Relaxed point defects in TiSi17N24 (Pm)

Each is one defect in a periodic cell, named by the atoms that it adds and removes. Nearby atoms may have rearranged, and its site needn't be the most stable one. Unless it was free, the lattice is the bulk crystal's, which may come from another functional.

One interstitial N atom (N73Si51Ti3, charge +2, atomic moments summing to 0.8 μB), loosely relaxed in r2SCAN:
127
Lattice="3.7941 -8.7861 -6.6121 -7.6283 -8.7861 -0.0231 -3.8342 8.7861 -6.6352" pbc="T T T"
N -2.486 -2.931 -13.08
Si -2.384 -1.492 -12.174
Si -2.462 -4.38 -12.098
Si -5.442 -4.392 -11.753
Si -5.441 -7.302 -11.739
N -6.218 -8.784 -11.312
N -6.271 -5.843 -11.277
N -1.052 -4.383 -11.088
N -3.85 -4.282 -11.053
N -3.876 -1.3 -11.083
N -1.13 1.602 -11.052
N -3.865 -7.275 -11.047
N -1.137 -1.604 -11.049
Si -7.862 -5.816 -10.575
Si -0.233 -2.972 -10.555
N -4.166 -0.001 -10.552
Ti -0.286 -0.003 -10.499
Si -3.622 -10.263 -9.337
Si -3.623 -7.302 -9.337
Si -3.643 -4.372 -9.324
Si -3.621 -1.445 -9.146
Si -3.619 1.453 -9.143
N -2.783 -8.781 -8.884
N -7.649 -5.858 -8.863
N -0.026 -5.846 -8.857
N -7.664 -2.938 -8.858
N -2.82 -11.728 -8.841
N -2.823 -5.829 -8.846
N -2.823 -2.92 -8.793
N -0.021 -2.928 -8.841
N -2.82 2.926 -8.792
N -7.574 -8.785 -8.682
N 0.014 -8.787 -8.702
N -7.627 0 -8.695
N -2.734 0.003 -8.709
N -5.219 -13.182 -8.624
N -5.183 -10.255 -8.575
N -5.183 -7.32 -8.579
N -5.229 -4.388 -8.628
N -5.224 -1.467 -8.56
N -5.223 1.473 -8.555
Si -6.051 -11.72 -8.176
Si -6.052 -5.858 -8.174
Si 1.567 -5.854 -8.183
Si -6.08 -2.945 -8.161
Si -6.081 2.949 -8.16
Si -5.97 -8.788 -8.082
Si -6.045 0.002 -8.076
Si -1.417 -11.744 -7.834
Si -1.425 -8.786 -7.802
Si -1.417 -5.826 -7.835
Si -9.054 -2.938 -7.811
Si -1.389 -2.929 -7.781
Si -9.061 -0.004 -7.754
Si -1.389 2.938 -7.774
Si -1.329 0.003 -7.671
N -1.476 -10.273 -6.885
N -1.479 -7.297 -6.887
N -9.073 -4.391 -6.858
N -9.104 -1.483 -6.852
N -9.101 1.478 -6.852
N -1.445 -13.178 -6.846
N -1.437 -4.396 -6.845
N -1.41 -1.491 -6.803
N -1.41 1.494 -6.801
N -6.28 -11.744 -6.455
N -6.273 -5.843 -6.459
N -6.287 -2.945 -6.452
N -6.162 -8.791 -6.355
N 1.481 -8.786 -6.384
N 1.349 -5.855 -6.445
N -6.188 0.006 -6.356
N -6.295 2.961 -6.446
Si -6.292 -10.3 -5.488
Si -6.292 -7.28 -5.487
Si 1.452 -7.293 -5.54
Si -6.263 -4.395 -5.491
Si 1.375 -4.404 -5.469
Si -6.29 -1.504 -5.482
Si -6.292 1.513 -5.482
Si -1.777 -10.284 -5.22
Si -1.775 -7.289 -5.221
Si -9.23 -4.392 -5.125
Si -1.601 -4.395 -5.114
Si -9.234 -1.482 -5.125
Si -1.598 -1.486 -5.083
Si -1.599 1.486 -5.08
N -2.485 -8.786 -4.782
N -2.466 -11.729 -4.656
N -2.459 -5.845 -4.653
N -10.07 -2.935 -4.663
N -2.378 -0.002 -4.679
N -2.427 -2.947 -4.637
N -2.437 2.941 -4.637
N -4.851 -13.193 -4.468
N -4.933 -10.416 -4.457
N -4.93 -7.165 -4.456
N -4.847 -4.39 -4.478
N -4.911 -1.613 -4.48
N -4.917 1.62 -4.478
N -0.038 -7.488 -4.446
N -7.646 -7.313 -4.425
N -0.008 -4.495 -4.416
N -7.639 -4.399 -4.442
N -7.656 -1.477 -4.435
N -0.019 -1.507 -4.402
Si -4.033 -2.97 -3.967
Ti -4.118 0.004 -3.955
Si -4.034 2.974 -3.966
Si -4.062 -11.767 -3.93
Ti -4.2 -8.79 -3.89
Si -4.061 -5.808 -3.934
Si -7.406 -7.315 -2.718
Si -7.427 -4.399 -2.725
Si 0.199 -4.406 -2.684
Si 0.222 -1.482 -2.693
N -6.559 -8.792 -2.261
N -6.615 -5.853 -2.209
N -3.828 -5.852 -2.224
N -3.818 -2.938 -2.245
N 1.011 -2.949 -2.191
N -1.392 -4.395 -1.989
N -1.361 -1.466 -1.966
N -1.362 1.463 -1.966
Si -2.229 -2.929 -1.568
Si -2.178 0 -1.524
Si -5.22 -5.857 -1.18

One interstitial N atom (N73Si51Ti3, charge -2, atomic moments summing to 0.7 μB), loosely relaxed in r2SCAN:
127
Lattice="3.7941 -8.7861 -6.6121 -7.6283 -8.7861 -0.0231 -3.8342 8.7861 -6.6352" pbc="T T T"
N -2.447 -2.95 -13.076
Si -2.459 -4.388 -12.095
Si -2.507 -1.503 -12.102
Si -5.424 -7.293 -11.719
Si -5.43 -4.346 -11.733
N -6.21 -8.777 -11.295
N -6.252 -5.825 -11.26
N -1.034 -4.389 -11.09
N -1.113 -1.613 -11.085
N -3.858 -1.491 -11.058
N -1.11 1.619 -11.083
N -3.836 -7.312 -11.034
N -3.833 -4.385 -11.039
Si -7.854 -5.815 -10.58
Si -0.23 -2.964 -10.56
Ti -0.324 0.003 -10.531
Si -3.59 -10.251 -9.313
Si -3.591 -7.321 -9.315
Si -3.608 -4.401 -9.319
Si -3.618 -1.483 -9.343
Si -3.617 1.479 -9.343
N -7.636 -5.861 -8.855
N 0.003 -5.82 -8.868
N -2.756 -0.002 -8.878
N -2.793 -11.715 -8.801
N -2.746 -8.786 -8.836
N -2.791 -5.858 -8.808
N -7.63 -2.952 -8.839
N -2.788 -2.945 -8.835
N -0.008 -2.922 -8.838
N -2.787 2.942 -8.837
N -7.596 -8.785 -8.689
N 0.025 -8.783 -8.689
N -7.669 -0.004 -8.7
N -5.202 -13.164 -8.621
N -5.178 -10.244 -8.581
N -5.177 -7.328 -8.577
N -5.194 -4.411 -8.598
N -5.123 -1.522 -8.479
N -5.121 1.514 -8.479
Si -6.02 -0.003 -8.28
Si -6.043 -11.707 -8.17
Si -6.042 -5.865 -8.162
Si 1.584 -5.842 -8.16
Si -6.032 2.938 -8.151
Si -5.994 -8.786 -8.079
Si -6.032 -2.946 -8.146
Si -1.358 -11.718 -7.788
Si -1.36 -5.854 -7.793
Si -9.027 -2.929 -7.806
Si -1.401 -2.937 -7.794
Si -9.055 0.001 -7.759
Si -1.403 2.934 -7.793
Si -1.395 -8.786 -7.678
Si -1.416 -0.002 -7.75
N -9.062 -4.395 -6.854
N -1.422 -13.179 -6.833
N -1.278 -10.309 -6.833
N -1.276 -7.261 -6.835
N -1.414 -4.391 -6.844
N -9.098 -1.484 -6.833
N -1.452 -1.482 -6.832
N -9.096 1.486 -6.834
N -1.456 1.477 -6.83
N -6.252 -11.719 -6.449
N -6.268 -5.855 -6.443
N 1.398 -5.826 -6.441
N -6.289 -2.962 -6.436
N -6.186 -0.003 -6.424
N -6.285 2.956 -6.44
N -6.158 -8.788 -6.344
N 1.489 -8.781 -6.347
N -2.828 -8.784 -5.639
Si -6.264 -10.289 -5.451
Si -6.266 -7.287 -5.451
Si 1.331 -7.274 -5.466
Si -6.246 -4.401 -5.474
Si 1.394 -4.389 -5.463
Si -6.272 -1.482 -5.515
Si -6.273 1.478 -5.517
Si -1.692 -10.121 -5.074
Si -1.691 -7.448 -5.075
Si -9.213 -4.395 -5.118
Si -1.591 -4.438 -5.109
Si -9.218 -1.471 -5.107
Si -1.6 -1.492 -5.102
Si -1.601 1.468 -5.1
N -2.449 -5.882 -4.654
N -2.424 -2.961 -4.66
N -2.383 -0.011 -4.686
N -2.425 2.934 -4.651
N -2.449 -11.687 -4.647
N -10.046 -2.939 -4.647
N -4.83 -13.178 -4.456
N -4.833 -4.398 -4.465
N -4.904 -1.618 -4.481
N -4.905 1.612 -4.481
N -4.953 -10.416 -4.385
N -7.653 -7.312 -4.42
N -0.022 -7.291 -4.423
N -4.955 -7.156 -4.387
N -7.622 -4.401 -4.421
N 0.008 -4.393 -4.419
N -7.629 -1.473 -4.421
N -0.023 -1.481 -4.399
Ti -4.031 -8.785 -4.016
Si -4.018 -2.975 -3.966
Si -4.024 2.968 -3.966
Si -4.024 -11.745 -3.927
Si -4.024 -5.826 -3.93
Ti -4.115 -0.003 -3.914
N -2.056 -8.784 -3.762
Si -7.411 -7.315 -2.7
Si -7.4 -4.386 -2.697
Si 0.224 -4.392 -2.695
Si 0.218 -1.466 -2.679
N -3.791 -2.957 -2.254
N -6.619 -8.783 -2.186
N -6.608 -5.849 -2.185
N -3.796 -5.846 -2.208
N 1.022 -2.932 -2.17
N -1.362 -4.39 -1.985
N -1.367 -1.464 -1.962
N -1.369 1.474 -1.962
Si -2.21 -2.934 -1.547
Si -2.175 0.004 -1.467
Si -5.189 -5.854 -1.166

One interstitial Ti atom (N72Si51Ti4, charge +4), loosely relaxed in r2SCAN:
127
Lattice="3.7941 -8.7861 -6.6121 -7.6283 -8.7861 -0.0231 -3.8342 8.7861 -6.6352" pbc="T T T"
N -2.483 -2.947 -13.086
Si -2.444 -4.39 -12.121
Si -2.477 -1.51 -12.104
Si -5.446 -7.322 -11.742
Si -5.429 -4.411 -11.742
N -6.209 -8.793 -11.301
N -6.244 -5.862 -11.218
N -3.826 -4.416 -11.06
N -1.061 -4.4 -11.065
N -1.116 -1.621 -11.073
N -3.846 -1.482 -11.051
N -1.118 1.605 -11.104
N -3.857 -7.301 -11.048
Si -7.88 -5.827 -10.621
Si -0.237 -2.976 -10.557
Ti -0.316 -0.009 -10.548
Si -3.601 -7.361 -9.367
Si -3.607 -4.355 -9.371
Si -3.625 -10.288 -9.349
Si -3.614 -1.451 -9.339
Si -3.614 1.47 -9.322
N -2.806 -11.742 -8.858
N -2.78 -8.811 -8.881
N -7.687 -5.856 -8.891
N -0.001 -5.857 -8.861
N -7.635 -2.961 -8.872
N -2.759 0.011 -8.863
N -0.032 -2.962 -8.825
N -2.819 -2.922 -8.834
N -2.83 2.934 -8.814
N -7.583 -8.77 -8.708
N -2.889 -5.857 -8.675
N -7.622 0.003 -8.731
N -5.203 -13.193 -8.618
N -5.187 -10.266 -8.581
N -0.005 -8.748 -8.638
N -5.19 -1.456 -8.597
N -5.214 1.465 -8.635
N -5.138 -4.419 -8.502
N -5.109 -7.297 -8.439
Si -6.124 -5.853 -8.273
Si -6.057 -11.734 -8.175
Si 1.596 -5.866 -8.162
Si -6.056 -2.899 -8.172
Si -6.035 2.928 -8.169
Si -6.005 -8.828 -8.076
Si -6.015 0.004 -8.119
Si -1.425 -11.737 -7.805
Si -1.459 -8.827 -7.75
Si -1.323 -5.859 -7.815
Si -9.034 -2.938 -7.825
Si -1.431 -2.906 -7.807
Si -9.05 -0.012 -7.774
Si -1.397 0.008 -7.752
Si -1.439 2.936 -7.792
N -9.033 -4.398 -6.865
N -9.087 -1.485 -6.864
N -9.102 1.47 -6.854
N -1.458 -13.192 -6.838
N -1.488 -10.287 -6.828
N -1.66 -7.287 -6.824
N -1.605 -4.425 -6.838
N -1.459 -1.473 -6.833
N -1.41 1.487 -6.829
Ti -3.871 -5.88 -6.573
N -6.301 -11.748 -6.46
N 1.285 -5.857 -6.454
N -6.123 -5.83 -6.493
N -6.284 -2.918 -6.465
N -6.257 2.941 -6.462
N -6.179 -8.813 -6.357
N -6.18 0.014 -6.388
N 1.447 -8.792 -6.344
Si -6.288 -10.32 -5.476
Si -6.32 -7.323 -5.506
Si 1.352 -7.297 -5.474
Si 1.382 -4.408 -5.48
Si -6.306 -4.337 -5.505
Si -6.289 -1.474 -5.492
Si -6.278 1.502 -5.496
Si -1.592 -10.299 -5.094
Si -1.587 -7.357 -5.061
Si -9.241 -4.39 -5.137
Si -1.563 -4.347 -5.074
Si -9.237 -1.486 -5.134
Si -1.593 -1.454 -5.102
Si -1.604 1.481 -5.106
N -4.75 -7.102 -4.766
N -2.517 -5.839 -4.769
N -2.385 -8.817 -4.658
N -4.744 -4.416 -4.662
N -10.063 -2.944 -4.656
N -2.383 0.014 -4.666
N -2.433 2.935 -4.653
N -2.407 -11.752 -4.609
N -2.415 -2.921 -4.641
N -4.83 -13.188 -4.506
N -4.894 -10.415 -4.479
N -7.634 -4.412 -4.451
N -4.914 -1.605 -4.479
N -7.633 -7.29 -4.437
N -0.023 -7.299 -4.414
N 0.004 -4.414 -4.419
N -7.652 -1.485 -4.445
N -0.018 -1.483 -4.407
N -4.948 1.612 -4.42
Si -4.016 -11.775 -3.957
Si -4.008 -2.935 -3.981
Si -4.024 2.966 -3.98
Ti -4.12 -8.811 -3.942
Si -4.058 -5.805 -3.866
Ti -4.113 0.007 -3.901
Si -7.411 -7.325 -2.712
Si -7.421 -4.405 -2.721
Si 0.21 -4.391 -2.686
Si 0.212 -1.477 -2.692
N -6.541 -8.785 -2.294
N -6.565 -5.862 -2.276
N -3.835 -2.958 -2.257
N -3.825 -5.871 -2.206
N 1.02 -2.94 -2.189
N -1.405 -4.399 -2.037
N -1.372 -1.462 -1.966
N -1.348 1.456 -1.95
Si -2.23 -2.933 -1.56
Si -2.176 -0.005 -1.457
Si -5.227 -5.863 -1.161

One interstitial Ti atom (N72Si51Ti4, charge +3, atomic moments summing to 0.9 μB), loosely relaxed in r2SCAN:
127
Lattice="3.7941 -8.7861 -6.6121 -7.6283 -8.7861 -0.0231 -3.8342 8.7861 -6.6352" pbc="T T T"
N -2.482 -2.946 -13.086
Si -2.446 -4.39 -12.116
Si -2.481 -1.508 -12.104
Si -5.445 -7.32 -11.738
Si -5.431 -4.404 -11.738
N -6.21 -8.793 -11.301
N -6.253 -5.859 -11.237
N -3.855 -7.303 -11.055
N -3.829 -4.407 -11.065
N -1.052 -4.398 -11.077
N -1.116 -1.62 -11.078
N -3.848 -1.481 -11.05
N -1.117 1.603 -11.098
Si -7.88 -5.825 -10.618
Si -0.235 -2.975 -10.562
Ti -0.316 -0.01 -10.542
Si -3.599 -7.339 -9.367
Si -3.614 -4.369 -9.366
Si -3.622 -10.276 -9.347
Si -3.616 -1.46 -9.336
Si -3.615 1.468 -9.322
N -2.809 -11.734 -8.853
N -2.779 -8.799 -8.878
N -7.688 -5.856 -8.888
N 0.002 -5.859 -8.864
N -7.645 -2.95 -8.873
N -2.765 0.005 -8.86
N -0.027 -2.953 -8.835
N -2.822 -2.93 -8.828
N -2.833 2.933 -8.813
N -7.589 -8.772 -8.705
N -0.001 -8.757 -8.651
N -2.857 -5.85 -8.737
N -7.623 0.005 -8.727
N -5.205 -13.187 -8.624
N -5.187 -10.258 -8.586
N -5.178 -4.41 -8.572
N -5.196 -1.458 -8.602
N -5.212 1.464 -8.627
N -5.13 -7.299 -8.488
Si -6.114 -5.851 -8.279
Si -6.056 -11.727 -8.181
Si 1.593 -5.862 -8.162
Si -6.058 -2.913 -8.187
Si -6.034 2.929 -8.161
Si -6.002 -8.812 -8.087
Si -6.015 0.002 -8.118
Si -1.423 -11.73 -7.804
Si -1.449 -8.81 -7.75
Si -1.339 -5.851 -7.828
Si -9.038 -2.937 -7.826
Si -1.423 -2.919 -7.807
Si -9.051 -0.009 -7.772
Si -1.402 0.003 -7.751
Si -1.439 2.934 -7.795
N -9.04 -4.398 -6.867
N -9.088 -1.484 -6.863
N -9.106 1.47 -6.851
N -1.461 -13.184 -6.836
N -1.481 -10.278 -6.831
N -1.612 -7.282 -6.828
N -1.531 -4.419 -6.843
N -1.455 -1.478 -6.836
N -1.42 1.485 -6.831
N -6.29 -11.743 -6.463
Ti -3.894 -5.942 -6.484
N 1.316 -5.856 -6.451
N -6.135 -5.84 -6.493
N -6.277 -2.93 -6.471
N -6.251 2.94 -6.457
N -6.17 -8.802 -6.361
N -6.176 0.008 -6.387
N 1.447 -8.791 -6.348
Si -6.285 -10.313 -5.483
Si -6.322 -7.318 -5.492
Si 1.355 -7.295 -5.474
Si -6.295 -4.35 -5.503
Si 1.381 -4.406 -5.482
Si -6.284 -1.485 -5.497
Si -6.274 1.499 -5.495
Si -1.595 -10.292 -5.099
Si -1.579 -7.35 -5.072
Si -9.236 -4.392 -5.137
Si -1.564 -4.361 -5.091
Si -9.234 -1.485 -5.133
Si -1.593 -1.463 -5.107
Si -1.609 1.479 -5.107
N -2.385 -8.809 -4.667
N -4.804 -7.111 -4.668
N -2.51 -5.85 -4.739
N -10.059 -2.944 -4.661
N -2.382 0.006 -4.672
N -2.432 2.936 -4.655
N -2.418 -11.742 -4.619
N -4.764 -4.423 -4.617
N -2.416 -2.93 -4.646
N -4.835 -13.186 -4.5
N -4.901 -10.411 -4.477
N -7.631 -4.411 -4.45
N -4.912 -1.614 -4.482
N -7.644 -7.294 -4.433
N -0.017 -7.3 -4.411
N 0.004 -4.413 -4.419
N -7.648 -1.485 -4.446
N -0.017 -1.483 -4.41
N -4.932 1.607 -4.438
Si -4.023 -11.771 -3.957
Si -4.009 -2.948 -3.98
Si -4.024 2.966 -3.978
Ti -4.117 -8.807 -3.939
Ti -4.112 0 -3.909
Si -4.065 -5.807 -3.84
Si -7.413 -7.322 -2.71
Si -7.42 -4.401 -2.72
Si 0.207 -4.392 -2.689
Si 0.211 -1.476 -2.694
N -6.548 -8.785 -2.284
N -6.575 -5.859 -2.257
N -3.833 -2.956 -2.256
N -3.822 -5.864 -2.184
N 1.016 -2.939 -2.189
N -1.402 -4.399 -2.027
N -1.372 -1.462 -1.967
N -1.351 1.456 -1.952
Si -2.231 -2.933 -1.559
Si -2.179 -0.004 -1.462
Si -5.23 -5.859 -1.151

One interstitial Si atom (N72Si52Ti3, charge +4), loosely relaxed in r2SCAN:
127
Lattice="3.7941 -8.7861 -6.6121 -7.6283 -8.7861 -0.0231 -3.8342 8.7861 -6.6352" pbc="T T T"
N -2.516 -2.923 -13.041
Si -2.46 -4.381 -12.079
Si -2.49 -1.489 -12.073
Si -5.464 -7.299 -11.722
Si -5.431 -4.397 -11.709
N -6.227 -8.775 -11.252
N -6.27 -5.842 -11.232
N -1.05 -4.388 -11.053
N -1.131 -1.599 -11.051
N -1.134 1.645 -11.054
N -3.87 -7.314 -11.025
N -3.842 -4.378 -11.031
N -3.872 -1.432 -11.021
Si -7.871 -5.784 -10.553
Si -0.241 -2.96 -10.532
Ti -0.349 0.021 -10.528
Si -3.633 -10.289 -9.342
Si -3.631 -7.261 -9.343
Si -3.647 -4.357 -9.313
Si -3.635 -1.451 -9.291
Si -3.636 1.487 -9.288
N -7.68 -2.89 -8.853
N -2.846 -11.724 -8.814
N -0.061 -5.874 -8.792
N -7.647 -5.846 -8.828
N -2.847 -5.827 -8.808
N -2.829 -2.909 -8.796
N -0.017 -2.915 -8.802
N -7.657 0.015 -8.776
N -2.808 0.017 -8.814
N -2.833 2.944 -8.794
N -2.891 -8.774 -8.656
N 0.029 -8.779 -8.687
N -0.037 0.012 -8.653
N -5.23 -13.178 -8.583
N -5.233 -4.376 -8.599
N -5.241 -1.443 -8.616
N -5.242 1.471 -8.614
N -5.144 -10.216 -8.445
N -5.142 -7.337 -8.443
Si -6.098 -8.777 -8.154
Si -6.081 -2.913 -8.163
Si -6.078 2.945 -8.161
Si -6.068 -11.737 -8.114
Si 1.547 -5.852 -8.122
Si -6.068 -5.815 -8.119
Si -6.04 0.015 -8.107
Si -1.467 -11.737 -7.779
Si -1.337 -8.776 -7.761
Si -1.464 -5.814 -7.777
Si -9.061 -2.924 -7.791
Si -1.425 -2.917 -7.767
Si -1.427 2.948 -7.767
Si -9.066 0.01 -7.749
Si -1.466 0.014 -7.7
N -1.478 -13.17 -6.811
N -1.677 -10.203 -6.795
N -1.682 -7.348 -6.793
N -9.08 -4.38 -6.839
N -1.468 -4.382 -6.806
N -9.089 -1.46 -6.834
N -1.448 -1.469 -6.795
N -9.094 1.483 -6.833
N -1.447 1.496 -6.798
Ti -3.805 -8.774 -6.57
N -6.25 -11.709 -6.395
N -6.019 -8.775 -6.374
N -6.241 -5.843 -6.4
N 1.311 -5.834 -6.403
N -6.28 -2.931 -6.44
N -6.216 0.011 -6.383
N -6.281 2.952 -6.439
N 1.408 -8.772 -6.329
Si -6.267 -4.371 -5.458
Si -6.298 -1.487 -5.481
Si -6.295 1.51 -5.481
Si -6.272 -10.287 -5.432
Si -6.272 -7.262 -5.435
Si 1.341 -7.272 -5.437
Si 1.358 -4.392 -5.423
Si -9.246 -4.38 -5.104
Si -1.605 -4.365 -5.067
Si -9.257 -1.465 -5.112
Si -1.591 -1.478 -5.071
Si -1.588 1.505 -5.074
Si -1.604 -10.281 -5.025
Si -1.606 -7.269 -5.022
N -2.548 -8.775 -4.742
N -2.342 0.013 -4.654
N -2.427 -11.72 -4.602
N -4.748 -10.201 -4.554
N -4.746 -7.345 -4.56
N -2.432 -5.83 -4.605
N -10.065 -2.919 -4.625
N -2.446 -2.918 -4.592
N -2.438 2.942 -4.592
N -4.844 -13.125 -4.447
N -7.617 -7.311 -4.403
N -0.039 -7.328 -4.385
N -7.649 -4.383 -4.421
N -4.849 -4.419 -4.444
N -0.018 -4.384 -4.383
N -4.95 -1.599 -4.42
N 0.009 -1.459 -4.378
N -7.664 -1.447 -4.413
N -4.945 1.594 -4.419
Ti -4.075 -0.002 -3.967
Si -4.014 -11.716 -3.932
Si -4.015 -5.828 -3.929
Si -4.052 -2.969 -3.913
Si -4.047 2.967 -3.918
Si -4.075 -8.774 -3.796
Si -7.426 -7.312 -2.67
Si -7.447 -4.406 -2.704
Si 0.187 -4.381 -2.657
Si 0.2 -1.463 -2.644
N -6.578 -8.779 -2.227
N -6.613 -5.852 -2.208
N -3.847 -5.866 -2.215
N -3.858 -2.904 -2.18
N 1.012 -2.919 -2.174
N -1.411 -4.378 -1.966
N -1.377 -1.456 -1.931
N -1.374 1.475 -1.928
Si -2.246 -2.921 -1.512
Si -2.163 0.009 -1.444
Si -5.228 -5.846 -1.159

One interstitial Si atom (N72Si52Ti3, charge +3, atomic moments summing to 0.9 μB), loosely relaxed in r2SCAN:
127
Lattice="3.7941 -8.7861 -6.6121 -7.6283 -8.7861 -0.0231 -3.8342 8.7861 -6.6352" pbc="T T T"
N -2.511 -2.923 -13.042
Si -2.462 -4.383 -12.08
Si -2.485 -1.488 -12.073
Si -5.461 -7.293 -11.718
Si -5.431 -4.393 -11.709
N -6.232 -8.772 -11.271
N -6.276 -5.834 -11.238
N -1.052 -4.392 -11.058
N -1.133 1.656 -11.05
N -3.869 -7.306 -11.032
N -3.842 -4.377 -11.029
N -1.13 -1.603 -11.047
N -3.86 -1.434 -11.015
Si -7.874 -5.773 -10.552
Si -0.245 -2.964 -10.531
Ti -0.347 0.024 -10.537
Si -3.644 -10.27 -9.337
Si -3.64 -7.281 -9.337
Si -3.647 -4.369 -9.308
Si -3.634 -1.455 -9.285
Si -3.635 1.485 -9.284
N -7.68 -2.884 -8.853
N -2.852 -11.713 -8.805
N -0.061 -5.874 -8.796
N -7.66 -5.83 -8.829
N -2.851 -5.839 -8.798
N -2.836 -2.916 -8.788
N -0.032 -2.929 -8.804
N -2.812 0.014 -8.804
N -2.838 2.945 -8.788
N -2.871 -8.776 -8.717
N 0.022 -8.781 -8.678
N -7.658 0.016 -8.746
N -0.043 0.012 -8.666
N -5.236 -13.174 -8.593
N -5.239 -4.379 -8.605
N -5.239 -1.445 -8.609
N -5.24 1.47 -8.609
N -5.196 -10.229 -8.534
N -5.19 -7.325 -8.526
Si -6.088 -8.778 -8.176
Si -6.08 -2.917 -8.164
Si -6.078 2.944 -8.161
Si -6.073 -11.721 -8.139
Si -6.072 -5.83 -8.141
Si 1.545 -5.847 -8.127
Si -6.035 0.012 -8.097
Si -1.467 -11.72 -7.772
Si -1.37 -8.776 -7.767
Si -1.461 -5.831 -7.771
Si -9.06 -2.922 -7.791
Si -1.428 -2.926 -7.766
Si -1.429 2.95 -7.765
Si -9.076 0.012 -7.736
Si -1.46 0.011 -7.702
N -1.474 -13.164 -6.812
N -1.632 -10.204 -6.784
N -1.63 -7.347 -6.783
N -9.08 -4.379 -6.837
N -1.467 -4.389 -6.805
N -9.096 -1.463 -6.831
N -1.449 -1.474 -6.796
N -9.1 1.491 -6.832
N -1.447 1.495 -6.798
N -6.24 -11.697 -6.408
N -6.04 -8.775 -6.394
Ti -3.788 -8.749 -6.398
N -6.234 -5.854 -6.41
N 1.32 -5.828 -6.406
N -6.281 -2.939 -6.443
N -6.21 0.006 -6.378
N -6.283 2.951 -6.441
N 1.431 -8.769 -6.324
Si -6.265 -4.383 -5.465
Si -6.298 -1.494 -5.479
Si -6.295 1.508 -5.478
Si -6.271 -10.271 -5.445
Si -6.273 -7.278 -5.445
Si 1.347 -7.265 -5.437
Si 1.363 -4.379 -5.434
Si -9.244 -4.38 -5.101
Si -1.603 -4.372 -5.068
Si -9.254 -1.467 -5.106
Si -1.592 -1.479 -5.07
Si -1.591 1.5 -5.073
Si -1.59 -10.275 -5.024
Si -1.592 -7.273 -5.023
N -2.524 -8.773 -4.68
N -2.349 0.01 -4.651
N -2.423 -11.713 -4.601
N -2.427 -5.837 -4.601
N -10.07 -2.923 -4.627
N -2.441 -2.925 -4.592
N -2.436 2.942 -4.594
N -4.843 -13.111 -4.451
N -4.753 -10.186 -4.54
N -4.756 -7.359 -4.535
N -7.618 -7.312 -4.404
N -0.027 -7.325 -4.379
N -7.645 -4.385 -4.422
N -4.846 -4.429 -4.449
N -0.013 -4.383 -4.387
N -4.938 -1.611 -4.437
N -7.663 -1.456 -4.42
N 0.01 -1.459 -4.38
N -4.934 1.594 -4.435
Ti -4.085 -0.007 -3.951
Si -4.012 -11.702 -3.933
Si -4.015 -5.84 -3.93
Si -4.051 -2.976 -3.915
Si -4.047 2.964 -3.92
Si -4.083 -8.773 -3.758
Si -7.429 -7.308 -2.671
Si -7.447 -4.396 -2.702
Si 0.187 -4.38 -2.661
Si 0.199 -1.461 -2.646
N -6.584 -8.776 -2.219
N -3.846 -5.869 -2.214
N -6.616 -5.847 -2.206
N -3.859 -2.909 -2.184
N 1.01 -2.919 -2.174
N -1.411 -4.378 -1.97
N -1.38 -1.456 -1.935
N -1.378 1.477 -1.932
Si -2.249 -2.92 -1.515
Si -2.171 0.01 -1.442
Si -5.229 -5.839 -1.159
